Relaxed structures: Pm-3m CsBr(110) on Cmcm Ta3N5(001)

3 cells of CsBr(110) on 4 of Ta3N5(001), with [1-11] along [100]; the film is strained by +4.7% and −2.1% in the plane and −0.7% along its normal. The learned potential PET-MAD placed the film on the substrate, for up to three pairs of terminations. DFT then relaxed up to 6 Å on each side of the interface, with the rest of the substrate held and the rest of the film rigid, and the same atoms of each slab alone.

The interface (18 Br, 18 Cs, 100 N and 60 Ta atoms), relaxed in r2SCAN+rVV10:
196
Lattice="-7.7481 0 0 0 -10.2404 0 0 0 56" pbc="T T F"
N -5.814 -8.221 6.947
N -1.94 -8.221 6.947
N -3.877 -3.101 6.947
N -0.003 -3.101 6.947
Ta -3.877 -8.779 7.213
Ta -0.003 -8.779 7.213
Ta -5.814 -3.659 7.213
Ta -1.94 -3.659 7.213
N -5.813 -5.424 7.67
N -1.939 -5.424 7.67
N -3.876 -0.303 7.67
N -0.002 -0.303 7.67
Ta -5.812 -7 8.773
Ta -1.938 -7 8.773
Ta -3.875 -1.879 8.773
Ta -0.001 -1.879 8.773
N -3.875 -7.733 8.882
N -0.001 -7.733 8.882
N -5.812 -2.613 8.882
N -1.938 -2.613 8.882
N -5.809 -5.583 10.28
N -1.935 -5.583 10.28
N -7.746 -0.463 10.28
N -3.873 -0.463 10.28
N -5.812 -8.254 10.684
N -1.938 -8.254 10.684
N -3.875 -3.133 10.684
N -0.001 -3.133 10.684
Ta -7.745 -8.86 10.882
Ta -3.872 -8.86 10.882
Ta -5.809 -3.74 10.882
Ta -1.935 -3.74 10.882
Ta -5.811 -6.489 12.094
Ta -1.937 -6.489 12.094
Ta -3.874 -1.369 12.094
Ta 0 -1.369 12.094
N -3.874 -7.083 12.234
N 0 -7.083 12.234
N -5.811 -1.963 12.234
N -1.937 -1.963 12.234
N -3.874 -9.759 12.702
N 0 -9.759 12.702
N -5.811 -4.639 12.702
N -1.937 -4.639 12.702
Ta -3.874 -8.224 14.046
Ta 0 -8.224 14.046
N -5.811 -7.547 14.046
N -1.937 -7.547 14.046
Ta -5.811 -3.104 14.046
Ta -1.937 -3.104 14.046
N -3.874 -2.426 14.046
N 0 -2.426 14.046
N -3.874 -9.759 15.389
N 0 -9.759 15.389
N -5.811 -4.639 15.389
N -1.937 -4.639 15.389
N -3.874 -7.083 15.857
N 0 -7.083 15.857
N -5.811 -1.963 15.857
N -1.937 -1.963 15.857
Ta -5.811 -6.489 15.997
Ta -1.937 -6.489 15.997
Ta -3.874 -1.369 15.997
Ta 0 -1.369 15.997
Ta -3.874 -8.872 17.23
Ta 0 -8.872 17.23
Ta -5.811 -3.752 17.23
Ta -1.937 -3.752 17.23
N -5.811 -8.278 17.37
N -1.937 -8.278 17.37
N -3.874 -3.158 17.37
N 0 -3.158 17.37
N -5.811 -5.602 17.838
N -1.937 -5.602 17.838
N -3.874 -0.482 17.838
N 0 -0.482 17.838
N -3.874 -7.814 19.182
N 0 -7.814 19.182
Ta -5.811 -7.136 19.182
Ta -1.937 -7.136 19.182
N -5.811 -2.694 19.182
N -1.937 -2.694 19.182
Ta -3.874 -2.016 19.182
Ta 0 -2.016 19.182
N -5.811 -5.602 20.526
N -1.937 -5.602 20.526
N -3.874 -0.482 20.526
N 0 -0.482 20.526
N -5.811 -8.278 20.993
N -1.937 -8.278 20.993
N -3.874 -3.158 20.993
N 0 -3.158 20.993
Ta -3.874 -8.872 21.133
Ta 0 -8.872 21.133
Ta -5.811 -3.752 21.133
Ta -1.937 -3.752 21.133
Ta -5.811 -6.489 22.366
Ta -1.937 -6.489 22.366
Ta -3.874 -1.369 22.366
Ta 0 -1.369 22.366
N -3.874 -7.083 22.506
N 0 -7.083 22.506
N -5.811 -1.963 22.506
N -1.937 -1.963 22.506
N -3.874 -9.759 22.974
N 0 -9.759 22.974
N -5.811 -4.639 22.974
N -1.937 -4.639 22.974
Ta -3.874 -8.224 24.318
Ta 0 -8.224 24.318
N -5.811 -7.547 24.318
N -1.937 -7.547 24.318
Ta -5.811 -3.104 24.318
Ta -1.937 -3.104 24.318
N -3.874 -2.426 24.318
N 0 -2.426 24.318
N -3.874 -9.759 25.661
N 0 -9.759 25.661
N -5.811 -4.639 25.661
N -1.937 -4.639 25.661
N -3.874 -7.083 26.129
N 0 -7.083 26.129
N -5.811 -1.963 26.129
N -1.937 -1.963 26.129
Ta -5.811 -6.489 26.269
Ta -1.937 -6.489 26.269
Ta -3.874 -1.369 26.269
Ta 0 -1.369 26.269
Ta -3.857 -8.854 27.464
Ta -0.019 -8.857 27.477
Ta -5.815 -3.726 27.474
Ta -1.932 -3.716 27.474
N -5.823 -8.275 27.673
N -1.929 -8.26 27.667
N -3.872 -3.148 27.67
N -0.002 -3.139 27.67
N -5.801 -5.591 28.078
N -1.933 -5.576 28.1
N -3.862 -0.465 28.073
N 0 -0.467 28.1
N -3.854 -7.696 29.402
N -0.026 -7.755 29.545
Ta -5.845 -7.036 29.501
N -5.834 -2.666 29.467
N -1.915 -2.605 29.489
Ta -1.911 -6.9 29.612
Ta -7.717 -1.869 29.576
Ta -3.91 -1.92 29.554
N -5.934 -5.542 30.699
N -3.927 -0.409 30.757
N -7.706 -0.331 30.803
N -1.908 -5.407 30.85
Ta -3.865 -8.821 30.995
Ta -5.828 -3.796 31.167
Ta -1.951 -3.573 31.199
N -3.911 -3.167 31.246
Ta -0.006 -8.803 31.262
N -5.754 -8.305 31.364
N -1.995 -8.243 31.403
N -7.703 -3.124 31.371
Cs -5.742 -1.221 33.358
Br -2.085 -2.243 33.757
Cs -0.864 -5.467 33.941
Br -5.284 -4.716 33.881
Br -7.713 -8.74 34.061
Cs -3.927 -8.014 34.25
Br -4.97 -10.233 36.884
Cs -3.752 -3.427 36.869
Cs -1.127 -0.243 36.89
Cs -6.404 -6.849 37.113
Br -2.406 -6.849 37.054
Br -7.582 -3.522 37.064
Br -7.604 -8.599 39.966
Cs -3.729 -8.599 39.966
Br -5.021 -5.185 39.966
Cs -1.147 -5.185 39.966
Cs -6.312 -1.772 39.966
Br -2.438 -1.772 39.966
Cs -6.312 -6.892 42.965
Br -2.438 -6.892 42.965
Br -7.604 -3.478 42.965
Cs -3.729 -3.478 42.965
Br -5.021 -0.065 42.965
Cs -1.147 -0.065 42.965
Br -7.613 -8.603 45.978
Cs -3.718 -8.591 45.974
Br -5.03 -5.189 45.978
Cs -1.135 -5.177 45.974
Cs -6.301 -1.764 45.974
Br -2.447 -1.776 45.978
Cs -6.312 -6.891 48.962
Br -2.439 -6.892 48.974
Br -7.605 -3.479 48.974
Cs -3.729 -3.477 48.962
Br -5.022 -0.065 48.974
Cs -1.147 -0.064 48.962

The strained slab of Pm-3m CsBr(110) alone (18 Br and 18 Cs atoms), relaxed in r2SCAN+rVV10:
36
Lattice="-7.7481 0 0 0 -10.2404 0 0 0 28.8" pbc="T T F"
Br -7.619 -8.589 6.88
Cs -3.745 -8.589 6.899
Br -5.035 -5.172 6.886
Cs -1.154 -5.171 6.896
Cs -6.298 -1.758 6.897
Br -2.454 -1.762 6.881
Cs -6.326 -6.889 9.888
Br -2.445 -6.886 9.872
Br -7.602 -3.467 9.88
Cs -3.737 -3.477 9.889
Br -5.033 -0.057 9.888
Cs -1.16 -0.064 9.887
Br -7.61 -8.599 12.913
Cs -3.736 -8.599 12.913
Br -5.027 -5.185 12.913
Cs -1.153 -5.185 12.913
Cs -6.319 -1.772 12.913
Br -2.445 -1.772 12.913
Cs -6.319 -6.892 15.912
Br -2.445 -6.892 15.912
Br -7.61 -3.478 15.912
Cs -3.736 -3.478 15.912
Br -5.027 -0.065 15.912
Cs -1.153 -0.065 15.912
Br -7.619 -8.603 18.924
Cs -3.724 -8.591 18.921
Br -5.037 -5.189 18.924
Cs -1.142 -5.177 18.921
Cs -6.307 -1.764 18.921
Br -2.454 -1.776 18.924
Cs -6.319 -6.891 21.909
Br -2.446 -6.892 21.92
Br -7.611 -3.479 21.92
Cs -3.736 -3.477 21.909
Br -5.028 -0.065 21.92
Cs -1.153 -0.064 21.909
